Relaxed structures: I-42m Cu2CdGeSe4(001) on Fd-3m Ge(110)

2 cells of Cu2CdGeSe4(001) on 3 of Ge(110), with [010] along [001]; the film is strained by +4.3% and −1.7% in the plane and −1.8% along its normal. The learned potential PET-MAD placed the film on the substrate, for up to three pairs of terminations. DFT then relaxed up to 6 Å on each side of the interface, with the rest of the substrate held and the rest of the film rigid, and the same atoms of each slab alone.

The interface (8 Cd, 16 Cu, 74 Ge, 6 H and 32 Se atoms), relaxed in r2SCAN+rVV10:
136
Lattice="0 5.658 0 -12.0024 0 0 0 0 57.6" pbc="T T F"
H -11.991 1.942 7.27
H -7.991 1.942 7.27
H -3.99 1.942 7.27
H -10.001 5.136 7.266
H -6 5.136 7.266
H -1.999 5.136 7.266
Ge -11.999 2.852 8.512
Ge -7.998 2.852 8.512
Ge -3.997 2.852 8.512
Ge -9.998 4.229 8.512
Ge -5.997 4.229 8.512
Ge -1.997 4.229 8.512
Ge -9.998 0.001 10.484
Ge -5.998 0.001 10.484
Ge -1.997 0.001 10.484
Ge -11.998 1.418 10.483
Ge -7.998 1.418 10.483
Ge -3.997 1.418 10.483
Ge -12.001 2.829 12.486
Ge -8 2.829 12.486
Ge -3.999 2.829 12.486
Ge -9.999 4.246 12.485
Ge -5.999 4.246 12.485
Ge -1.998 4.246 12.485
Ge -10.002 0 14.486
Ge -6.001 0 14.486
Ge -2 0 14.486
Ge -8.002 1.415 14.486
Ge -4.001 1.415 14.486
Ge 0 1.415 14.486
Ge -8.002 2.829 16.487
Ge -4.001 2.829 16.487
Ge 0 2.829 16.487
Ge -10.002 4.244 16.487
Ge -6.001 4.244 16.487
Ge -2 4.244 16.487
Ge -10.002 0 18.487
Ge -6.001 0 18.487
Ge -2 0 18.487
Ge -8.002 1.415 18.487
Ge -4.001 1.415 18.487
Ge 0 1.415 18.487
Ge -8.002 2.829 20.487
Ge -4.001 2.829 20.487
Ge 0 2.829 20.487
Ge -10.002 4.244 20.487
Ge -6.001 4.244 20.487
Ge -2 4.244 20.487
Ge -10.002 0 22.488
Ge -6.001 0 22.488
Ge -2 0 22.488
Ge -8.002 1.415 22.488
Ge -4.001 1.415 22.488
Ge 0 1.415 22.488
Ge -8.002 2.85 24.447
Ge -6.002 4.219 24.446
Ge -3.98 2.822 24.49
Ge -10.023 4.248 24.487
Ge -0.02 2.806 24.555
Ge -1.982 4.263 24.554
Ge -9.945 0.139 26.405
Ge -4.06 1.266 26.406
Ge -7.931 1.529 26.473
Ge -6.077 5.54 26.471
Ge -11.995 1.466 26.673
Ge -2.008 5.598 26.675
Ge -4.313 2.568 28.428
Ge -9.692 4.506 28.434
Ge -11.799 3.173 28.611
Ge -2.199 3.89 28.614
Ge -8.003 2.689 28.667
Ge -6.004 4.38 28.665
Cu -4.883 0.559 29.88
Cu -9.12 0.844 29.882
Se -11.115 1.985 30.782
Se -2.877 5.084 30.782
Se -5.663 2.309 31.274
Se -8.322 4.761 31.281
Cd -0.992 0.704 32.223
Ge -3.986 3.48 32.466
Ge -10.002 3.59 32.468
Cd -6.993 0.708 32.916
Se -2.498 2.175 33.869
Se -11.49 4.894 33.871
Se -8.77 2.28 34.096
Se -5.217 4.788 34.095
Cu -10.081 0.618 35.238
Cu -3.905 0.792 35.238
Cu -6.994 3.534 35.153
Cu -0.993 3.534 35.162
Se -11.621 2.015 36.43
Se -5.62 2.015 36.43
Se -8.367 5.054 36.432
Se -2.366 5.054 36.432
Ge -6.993 0.706 37.909
Ge -0.992 0.706 37.909
Cd -9.995 3.533 37.905
Cd -3.994 3.533 37.905
Se -8.369 2.016 39.386
Se -2.368 2.016 39.386
Se -11.618 5.053 39.386
Se -5.617 5.053 39.386
Cu -9.995 0.706 40.598
Cu -3.994 0.706 40.598
Cu -6.992 3.534 40.641
Cu -0.99 3.534 40.641
Se -11.368 2.225 41.854
Se -5.367 2.225 41.854
Se -8.62 4.844 41.852
Se -2.619 4.844 41.852
Cd -6.994 0.704 43.327
Cd -0.993 0.704 43.327
Ge -9.994 3.535 43.331
Ge -3.993 3.535 43.331
Se -8.618 2.224 44.808
Se -2.616 2.224 44.808
Se -11.37 4.845 44.808
Se -5.369 4.845 44.808
Cu -6.995 3.535 46.02
Cu -0.994 3.535 46.02
Cu -9.992 0.705 46.063
Cu -3.991 0.705 46.063
Se -11.619 2.026 47.261
Se -5.618 2.026 47.261
Se -8.37 5.044 47.263
Se -2.369 5.044 47.263
Ge -6.993 0.707 48.732
Ge -0.992 0.707 48.732
Cd -9.996 3.533 48.802
Cd -3.995 3.533 48.802
Se -8.455 1.859 50.241
Se -2.454 1.859 50.241
Se -11.517 5.229 50.24
Se -5.516 5.229 50.24
Cu -6.989 3.545 50.332
Cu -0.987 3.545 50.332

The strained slab of I-42m Cu2CdGeSe4(001) alone (8 Cd, 16 Cu, 8 Ge and 32 Se atoms), relaxed in r2SCAN+rVV10:
64
Lattice="0 5.658 0 -12.0024 0 0 0 0 33.6" pbc="T T F"
Cu -9.993 0.701 7.058
Cu -3.992 0.702 7.058
Se -11.465 2.384 7.165
Se -5.464 2.384 7.164
Se -8.518 4.678 7.165
Se -2.517 4.679 7.164
Cd -6.989 0.701 8.626
Cd -0.989 0.701 8.626
Ge -9.991 3.53 8.68
Ge -3.989 3.53 8.68
Se -8.62 2.207 10.154
Se -2.619 2.208 10.154
Se -11.362 4.852 10.155
Se -5.361 4.852 10.155
Cu -6.991 3.531 11.338
Cu -0.99 3.531 11.338
Cu -9.991 0.702 11.421
Cu -3.99 0.701 11.421
Se -11.62 2.01 12.608
Se -5.618 2.01 12.608
Se -8.366 5.049 12.61
Se -2.365 5.049 12.61
Ge -6.992 0.701 14.088
Ge -0.991 0.701 14.088
Cd -9.994 3.528 14.083
Cd -3.992 3.528 14.083
Se -8.368 2.011 15.564
Se -2.367 2.011 15.564
Se -11.617 5.048 15.565
Se -5.616 5.048 15.565
Cu -9.994 0.701 16.777
Cu -3.993 0.701 16.777
Cu -6.99 3.529 16.819
Cu -0.989 3.529 16.819
Se -11.367 2.22 18.032
Se -5.365 2.22 18.032
Se -8.619 4.839 18.03
Se -2.618 4.839 18.03
Cd -6.993 0.699 19.505
Cd -0.992 0.699 19.505
Ge -9.993 3.53 19.51
Ge -3.991 3.53 19.51
Se -8.616 2.219 20.987
Se -2.615 2.219 20.987
Se -11.369 4.84 20.986
Se -5.367 4.84 20.986
Cu -9.991 0.7 22.241
Cu -3.99 0.7 22.241
Cu -6.994 3.53 22.199
Cu -0.992 3.53 22.199
Se -11.618 2.02 23.44
Se -5.617 2.02 23.44
Se -8.369 5.039 23.441
Se -2.368 5.039 23.441
Ge -6.992 0.702 24.91
Ge -0.991 0.702 24.91
Cd -9.995 3.528 24.98
Cd -3.994 3.528 24.98
Se -8.454 1.853 26.419
Se -2.453 1.853 26.419
Se -11.516 5.224 26.418
Se -5.515 5.224 26.418
Cu -6.987 3.54 26.51
Cu -0.986 3.54 26.51
